Relaxed crystal structures

Al3NTe3 (P-3m1), relaxed in r2SCAN+rVV10:
{"group": "P-3m1", "cell": {"a": 7.77, "c": 6.7}, "sites": [["Al", "6i", 0.2, 0.8, 0.1483], ["N", "2d", "1/3", "2/3", 0.2078], ["Te", "6i", 0.1806, 0.8194, 0.7451]]}

Al3NTe3 (P63/m), relaxed in r2SCAN+rVV10:
{"group": "P6_3/m", "cell": {"a": 10.667, "c": 4.072}, "sites": [["Al", "6h", 0.3943, 0.5376, 0.25], ["N", "2c", "1/3", "2/3", 0.25], ["Te", "6h", 0.6829, 0.6491, 0.25]]}

Al3NTe3 (Cm), relaxed in r2SCAN+rVV10:
{"group": "Im", "cell": {"a": 4.222, "b": 140.767, "c": 6.229, "beta": 90.08}, "sites": [["Al", "2a", 0, 0, 0], ["Al", "2a", 0.0009, 0, 0.5005], ["N", "2a", 0.2509, 0, 0.2506], ["N", "2a", 0.2511, 0, 0.7502], ["Al", "4b", 0.4987, 0.0114, 0.2481], ["Al", "4b", 0.5003, 0.0112, 0.7518], ["N", "4b", 0.7477, 0.0111, 0.0029], ["N", "4b", 0.746, 0.0111, 0.4972], ["Al", "4b", 0.0049, 0.0219, -0.0122], ["Al", "4b", 0.0333, 0.0209, 0.5087], ["N", "4b", 0.2378, 0.0228, 0.2526], ["N", "4b", 0.2478, 0.0216, 0.7498], ["Al", "4b", 0.3072, 0.0363, 0.2212], ["Te", "4b", 0.7917, 0.0391, -0.0308], ["Te", "4b", 0.2788, 0.049, 0.5212], ["Al", "4b", 0.2396, 0.064, 0.2882], ["Te", "4b", 0.7382, 0.0649, 0.0224], ["Al", "4b", 0.7398, 0.0805, 0.786], ["Te", "4b", 0.239, 0.0799, 0.5202], ["Te", "4b", 0.741, 0.0949, 0.0318], ["Al", "4b", 0.7404, 0.1092, 0.7787], ["Te", "4b", 0.24, 0.1088, 0.5123], ["Al", "4b", 0.2404, 0.1247, 0.2788], ["Te", "4b", 0.74, 0.125, 0.0122], ["Te", "4b", 0.241, 0.139, 0.5296], ["Al", "4b", 0.2403, 0.1534, 0.2798], ["Te", "4b", 0.7399, 0.1533, 0.0133], ["Al", "4b", 0.7403, 0.1691, 0.7798], ["Te", "4b", 0.2399, 0.1693, 0.5132], ["Te", "4b", 0.7411, 0.1835, 0.0298], ["Al", "4b", 0.7404, 0.1978, 0.7794], ["Te", "4b", 0.24, 0.1976, 0.5129], ["Al", "4b", 0.2405, 0.2135, 0.2795], ["Te", "4b", 0.7401, 0.2136, 0.0129], ["Te", "4b", 0.2413, 0.2278, 0.5296], ["Al", "4b", 0.2406, 0.2422, 0.2794], ["Te", "4b", 0.7402, 0.242, 0.0129]]}

Al3NTe3 (C2221), relaxed in r2SCAN+rVV10:
{"group": "C222_1", "cell": {"a": 4.231, "b": 206.202, "c": 4.218}, "sites": [["N", "4a", 0.2503, 0, 0], ["Al", "4b", 0, 0.0055, 0.75], ["Al", "4b", 0.5, 0.0055, 0.25], ["N", "8c", 0.2491, 0.0109, 0.4991], ["Al", "4b", 0, 0.0164, 0.25], ["Al", "4b", 0.5, 0.0163, 0.75], ["N", "8c", 0.2535, 0.0218, -0.0039], ["Al", "4b", 0, 0.0275, 0.75], ["Al", "4b", 0.5, 0.0275, 0.25], ["Te", "4b", 0, 0.0366, 0.25], ["Te", "4b", 0.5, 0.0468, 0.75], ["Al", "4b", 0.5, 0.0548, 0.25], ["Te", "4b", 0, 0.0623, 0.25], ["Te", "4b", 0.5, 0.0768, 0.75], ["Al", "4b", 0.5, 0.0838, 0.25], ["Te", "4b", 0, 0.0922, 0.25], ["Al", "4b", 0, 0.1006, 0.75], ["Te", "4b", 0.5, 0.1076, 0.75], ["Te", "4b", 0, 0.122, 0.25], ["Al", "4b", 0, 0.129, 0.75], ["Te", "4b", 0.5, 0.1374, 0.75], ["Al", "4b", 0.5, 0.1457, 0.25], ["Te", "4b", 0, 0.1528, 0.25], ["Te", "4b", 0.5, 0.1671, 0.75], ["Al", "4b", 0.5, 0.1741, 0.25], ["Te", "4b", 0, 0.1825, 0.25], ["Al", "4b", 0, 0.1909, 0.75], ["Te", "4b", 0.5, 0.1979, 0.75], ["Te", "4b", 0, 0.2122, 0.25], ["Al", "4b", 0, 0.2193, 0.75], ["Te", "4b", 0.5, 0.2276, 0.75], ["Al", "4b", 0.5, 0.236, 0.25], ["Te", "4b", 0, 0.243, 0.25]]}

Al3NTe3 (Imm2), relaxed in r2SCAN+rVV10:
{"group": "Imm2", "cell": {"a": 4.111, "b": 141.916, "c": 6.035}, "sites": [["Al", "2a", 0, 0, 0], ["Al", "2b", 0, 0.5, 0.1748], ["Al", "4d", 0, 0.0114, 0.4957], ["Al", "4d", 0, 0.0218, 0.9846], ["Al", "4d", 0, 0.0366, 0.6225], ["Al", "4d", 0, 0.0636, 0.6826], ["Al", "4d", 0, 0.1245, 0.68], ["Al", "4d", 0, 0.153, 0.6804], ["Al", "4d", 0, 0.2135, 0.6803], ["Al", "4d", 0, 0.242, 0.6803], ["Al", "4d", 0, 0.3025, 0.6803], ["Al", "4d", 0, 0.331, 0.6804], ["Al", "4d", 0, 0.3914, 0.68], ["Al", "4d", 0, 0.4199, 0.6827], ["Al", "4d", 0, 0.4776, 0.1664], ["Al", "4d", 0, 0.4885, 0.6689], ["N", "2a", 0, 0, 0.6751], ["N", "2b", 0, 0.5, 0.4988], ["N", "4d", 0, 0.0113, 0.1768], ["N", "4d", 0, 0.0231, 0.6728], ["N", "4d", 0, 0.4781, 0.4752], ["N", "4d", 0, 0.4888, 0.9931], ["Te", "4d", 0, 0.049, 0.9325], ["Te", "4d", 0, 0.0798, 0.9038], ["Te", "4d", 0, 0.1084, 0.9016], ["Te", "4d", 0, 0.1388, 0.9375], ["Te", "4d", 0, 0.1691, 0.9019], ["Te", "4d", 0, 0.1974, 0.9018], ["Te", "4d", 0, 0.2278, 0.9375], ["Te", "4d", 0, 0.2581, 0.9018], ["Te", "4d", 0, 0.2864, 0.9018], ["Te", "4d", 0, 0.3167, 0.9376], ["Te", "4d", 0, 0.3471, 0.9019], ["Te", "4d", 0, 0.3753, 0.9016], ["Te", "4d", 0, 0.4056, 0.9379], ["Te", "4d", 0, 0.436, 0.9032], ["Te", "4d", 0, 0.4625, 0.8682]]}

Al6N4Te3 (Cm), no spin, relaxed in r2SCAN+rVV10:
{"group": "Im", "cell": {"a": 4.401, "b": 34.251, "c": 6.495, "beta": 89.57}, "sites": [["Al", "2a", 0, 0, 0], ["Al", "2a", -0.0005, 0, 0.493], ["N", "2a", 0.2369, 0, 0.2461], ["N", "2a", 0.2413, 0, 0.7462], ["Al", "4b", 0.4856, 0.0441, 0.2464], ["Al", "4b", 0.5129, 0.0442, 0.7469], ["N", "4b", 0.7356, 0.0446, -0.004], ["N", "4b", 0.7348, 0.0447, 0.496], ["Al", "4b", 0.9618, 0.0911, 0.0397], ["Al", "4b", 0.9636, 0.0912, 0.4538], ["N", "4b", 0.2247, 0.084, 0.2455], ["Te", "4b", 0.2828, 0.1183, 0.7451], ["Te", "4b", 0.6677, 0.1501, 0.2464], ["Al", "4b", 0.9504, 0.2141, 0.1282], ["Te", "4b", 0.4507, 0.2255, 0.8845]]}

Al3NTe3 (P1), relaxed in r2SCAN+rVV10:
{"group": "P1", "cell": {"a": 4.226, "b": 76.62, "c": 6.279, "alpha": 89.72, "beta": 89.93, "gamma": 89.27}, "sites": [["Al", "1a", 0, 0, 0], ["Al", "1a", 0.0023, -0.0003, 0.5003], ["N", "1a", 0.25, -0.0005, 0.2493], ["N", "1a", 0.2498, 0.0002, 0.7508], ["Al", "1a", 0.4957, 0.0201, 0.25], ["Al", "1a", 0.496, 0.0205, 0.7479], ["N", "1a", 0.7436, 0.0207, 0.9992], ["N", "1a", 0.7423, 0.0194, 0.4986], ["Al", "1a", 0.9804, 0.0398, 0.4977], ["Al", "1a", 0.0012, 0.0406, 0.9981], ["N", "1a", 0.2351, 0.0405, 0.2476], ["N", "1a", 0.2345, 0.0408, 0.7478], ["Al", "1a", 0.4461, 0.0619, 0.2859], ["Al", "1a", 0.4513, 0.062, 0.7074], ["N", "1a", 0.7237, 0.0583, 0.4957], ["Te", "1a", 0.7917, 0.0745, 0.9958], ["Te", "1a", 0.165, 0.0899, 0.4961], ["Al", "1a", 0.4459, 0.118, 0.3481], ["Te", "1a", 0.9422, 0.121, 0.0804], ["Al", "1a", 0.9277, 0.1492, 0.8374], ["Te", "1a", 0.4312, 0.1475, 0.5744], ["Te", "1a", 0.9258, 0.1758, 0.0781], ["Al", "1a", 0.9191, 0.2019, 0.8244], ["Te", "1a", 0.4197, 0.2011, 0.5598], ["Al", "1a", 0.4129, 0.2301, 0.3229], ["Te", "1a", 0.9131, 0.2308, 0.0581], ["Te", "1a", 0.4064, 0.2564, 0.5708], ["Al", "1a", 0.4012, 0.2829, 0.322], ["Te", "1a", 0.9016, 0.2826, 0.0573], ["Al", "1a", 0.8946, 0.3116, 0.8204], ["Te", "1a", 0.3949, 0.3118, 0.5556], ["Te", "1a", 0.8878, 0.338, 0.0668], ["Al", "1a", 0.8824, 0.3644, 0.817], ["Te", "1a", 0.3829, 0.364, 0.5523], ["Al", "1a", 0.3758, 0.3929, 0.3154], ["Te", "1a", 0.8761, 0.3933, 0.0506], ["Te", "1a", 0.3689, 0.4193, 0.5621], ["Al", "1a", 0.3633, 0.4457, 0.3124], ["Te", "1a", 0.8637, 0.4454, 0.0478], ["Al", "1a", 0.8566, 0.4743, 0.8108], ["Te", "1a", 0.3569, 0.4747, 0.546], ["Te", "1a", 0.8496, 0.5007, 0.0574], ["Al", "1a", 0.844, 0.5271, 0.8078], ["Te", "1a", 0.3445, 0.5267, 0.5431], ["Al", "1a", 0.3373, 0.5557, 0.3062], ["Te", "1a", 0.8376, 0.556, 0.0413], ["Te", "1a", 0.3303, 0.5821, 0.5527], ["Al", "1a", 0.3247, 0.6085, 0.3031], ["Te", "1a", 0.8252, 0.6081, 0.0384], ["Al", "1a", 0.8181, 0.637, 0.8015], ["Te", "1a", 0.3184, 0.6374, 0.5366], ["Te", "1a", 0.8112, 0.6634, 0.0482], ["Al", "1a", 0.8057, 0.6898, 0.7987], ["Te", "1a", 0.3062, 0.6895, 0.534], ["Al", "1a", 0.2991, 0.7185, 0.2971], ["Te", "1a", 0.7994, 0.7188, 0.0323], ["Te", "1a", 0.2924, 0.7449, 0.5432], ["Al", "1a", 0.287, 0.7713, 0.2927], ["Te", "1a", 0.7875, 0.7707, 0.0281], ["Al", "1a", 0.7806, 0.7996, 0.7911], ["Te", "1a", 0.2808, 0.8002, 0.5263], ["Te", "1a", 0.7739, 0.8257, 0.0408], ["Al", "1a", 0.7688, 0.8523, 0.7961], ["Te", "1a", 0.2686, 0.8534, 0.5323], ["Al", "1a", 0.2616, 0.8825, 0.2968], ["Te", "1a", 0.7611, 0.8808, 0.0332], ["Te", "1a", 0.2979, 0.9102, 0.5241], ["Te", "1a", 0.8079, 0.9282, 0.9719], ["Al", "1a", 0.3211, 0.9332, 0.2219], ["Al", "1a", 0.0148, 0.9598, 0.9895], ["Al", "1a", 0.0442, 0.9613, 0.5109], ["N", "1a", 0.2461, 0.9579, 0.2541], ["N", "1a", 0.2556, 0.9605, 0.7518], ["Al", "1a", 0.5051, 0.9788, 0.2491], ["Al", "1a", 0.5061, 0.9795, 0.7524], ["N", "1a", 0.7512, 0.9796, 0.0031], ["N", "1a", 0.7503, 0.9792, 0.4979]]}

Al3NTe3 (P4/m), relaxed in r2SCAN+rVV10:
{"group": "P4/m", "cell": {"a": 14.685, "c": 4.087}, "sites": [["N", "4j", 0.5887, 0.9807, 0], ["Al", "4j", 0.5179, 0.0826, 0], ["Al", "4j", 0.7049, 0.9559, 0], ["Al", "4k", 0.7211, 0.1817, 0.5], ["Te", "4k", 0.5442, 0.1992, 0.5], ["Te", "4k", 0.8039, 0.0222, 0.5], ["Te", "4j", 0.7736, 0.2829, 0]]}

Al3NTe3 (P-1), relaxed in r2SCAN+rVV10:
{"group": "P-1", "cell": {"a": 8.203, "b": 9.858, "c": 10.818, "alpha": 63.81, "beta": 78.81, "gamma": 76.9}, "sites": [["Al", "2i", 0.0003, -0.0008, 0.278], ["Al", "2i", 0.1272, 0.0774, 0.9632], ["Al", "2i", 0.1318, 0.7344, 0.2184], ["Al", "2i", 0.3341, 0.8399, 0.4777], ["Al", "2i", 0.358, 0.2717, 0.7822], ["Al", "2i", 0.4743, 0.0963, 0.0591], ["N", "2i", 0.0352, 0.9413, 0.1315], ["N", "2i", 0.3592, 0.0718, 0.9292], ["Te", "2i", 0.0512, 0.3856, 0.8714], ["Te", "2i", 0.0802, 0.7148, 0.4731], ["Te", "2i", 0.2676, 0.1209, 0.2713], ["Te", "2i", 0.2785, 0.8225, 0.7279], ["Te", "2i", 0.3718, 0.3129, 0.5331], ["Te", "2i", 0.4361, 0.6342, 0.1206]]}
